Relaxed structures from a DFT study of Si on Ge's site next to interstitial H in GeO2 (P42/mnm)

They can include metastable forms, forms that only their symmetry keeps from distorting, and reference structures, such as a clean host or a free molecule. Many lattices were held, and may come from another functional. Learned potentials proposed many of the starting structures, and made any amorphous part.

A supercell with the defect (47 Ge, 1 H, 96 O and 1 Si atoms, charge +1), relaxed in r2SCAN:
145
Lattice="0 8.8233 8.6103 8.8233 0 -8.6103 0 8.8233 -8.6103" pbc="T T T"
O 7.476 7.47 -14.349
Ge 8.819 8.827 -14.344
O 7.962 9.681 -12.917
O 7.461 7.465 -11.483
Ge 4.416 8.822 -11.483
Ge 8.813 8.815 -11.481
O 5.763 10.168 -11.486
O 7.472 11.884 -11.486
Ge 8.812 13.236 -11.489
O 7.971 5.276 -10.045
Ge 6.616 6.619 -10.045
O 5.265 7.954 -10.045
O 3.559 9.672 -10.046
O 7.964 9.678 -10.046
Ge 6.614 11.029 -10.045
O 5.27 12.378 -10.046
O 7.969 14.094 -10.046
O 7.457 3.028 -8.711
Ge 4.366 4.464 -8.56
O 5.759 5.724 -8.626
O 3.062 7.467 -8.608
O 7.461 7.465 -8.607
Ge 0.013 8.815 -8.6
Ge 4.416 8.822 -8.608
Ge 8.813 8.816 -8.611
O 1.354 10.164 -8.613
O 5.763 10.168 -8.606
O 3.067 11.881 -8.61
O 7.472 11.884 -8.605
Ge 8.812 13.236 -8.603
O 5.767 14.583 -8.61
O 7.971 0.862 -7.184
Ge 6.618 2.208 -7.213
O 5.257 3.552 -7.192
O 7.951 5.246 -7.192
Ge 2.192 6.63 -7.164
Ge 6.617 6.608 -7.172
O 0.854 7.966 -7.168
O 5.267 7.954 -7.173
O 3.56 9.678 -7.171
O 7.962 9.681 -7.175
Ge 2.209 11.025 -7.179
Ge 6.617 11.027 -7.163
O 5.271 12.374 -7.178
O 7.967 14.092 -7.168
Ge 6.622 15.441 -7.177
O 3.544 5.285 -7.143
O 5.764 1.351 -5.763
O 7.468 3.063 -5.764
Ge 8.822 4.406 -5.75
Ge 4.415 13.229 -5.76
O 3.061 3.066 -5.738
Ge 4.415 4.406 -5.72
O 1.343 5.762 -5.73
O 5.76 5.756 -5.739
O 3.058 7.486 -5.729
O 7.476 7.47 -5.742
Ge 4.417 8.826 -5.735
Ge 8.818 8.827 -5.747
O 1.356 10.167 -5.739
O 5.764 10.174 -5.718
O 3.061 11.889 -5.743
O 7.467 11.886 -5.717
Ge 8.822 13.23 -5.73
O 5.761 14.579 -5.742
O 3.56 0.855 -4.31
Ge 2.209 2.201 -4.303
Ge 6.617 2.204 -4.318
O 5.271 3.55 -4.303
O 3.558 5.273 -4.297
O 7.967 5.269 -4.313
Ge 2.205 6.623 -4.298
Ge 6.622 6.617 -4.304
O 0.85 7.967 -4.301
O 5.281 7.977 -4.297
O 3.584 9.705 -4.287
O 7.97 9.686 -4.297
Ge 2.207 11.03 -4.309
Ge 6.618 11.031 -4.268
O 0.855 12.375 -4.31
O 5.257 12.375 -4.289
O 3.544 14.108 -4.338
O 7.951 14.069 -4.288
Ge 6.617 15.432 -4.309
O 5.267 16.777 -4.307
O 3.067 3.058 -2.871
Ge 0.003 4.406 -2.858
Ge 4.413 4.413 -2.866
O 1.351 5.763 -2.869
O 5.767 5.76 -2.871
O 3.059 7.495 -2.863
O 7.479 7.48 -2.867
Ge 4.428 8.824 -2.864
O 1.348 10.17 -2.874
O 3.052 11.905 -2.862
Ge 4.366 13.288 -2.92
O 5.759 14.547 -2.854
O 1.355 14.578 -2.872
O 3.062 16.29 -2.873
O 5.83 10.179 -2.773
O 7.457 11.851 -2.77
Ge 2.219 2.2 -1.435
O 0.874 3.557 -1.435
O 3.558 5.273 -1.435
Ge 2.206 6.62 -1.435
Ge 6.623 6.61 -1.435
O 0.848 7.965 -1.435
O 5.259 7.954 -1.435
O 7.981 9.69 -1.435
O 3.599 9.757 -1.435
Si 6.782 10.915 -1.435
Ge 2.14 11.035 -1.435
H 4.593 11.436 -1.436
O 5.204 12.214 -1.435
O 0.84 12.381 -1.435
O 3.572 14.084 -1.435
Ge 2.192 15.451 -1.435
O 0.852 16.792 -1.435
O 5.829 10.179 -0.097
Ge 0.003 4.406 -0.013
Ge 4.413 4.413 -0.005
O 1.35 5.763 -0.002
O 3.059 7.495 -0.007
O 7.479 7.48 -0.004
Ge 4.428 8.824 -0.006
O 1.348 10.169 0.004
O 3.051 11.906 -0.009
O 1.355 14.578 0.001
O 0.844 3.541 1.422
O 3.558 5.273 1.427
Ge 2.205 6.623 1.427
O 0.849 7.967 1.43
O 5.28 7.977 1.426
O 3.584 9.705 1.416
Ge 2.206 11.03 1.439
O 0.854 12.375 1.439
O 1.343 5.762 2.859
O 3.058 7.485 2.859
Ge 4.417 8.826 2.864
O 1.356 10.167 2.868
Ge 2.192 6.629 4.294
O 0.854 7.966 4.297
O 0.844 12.363 4.318
Ge 0.013 8.815 5.729
O 1.354 10.164 5.743
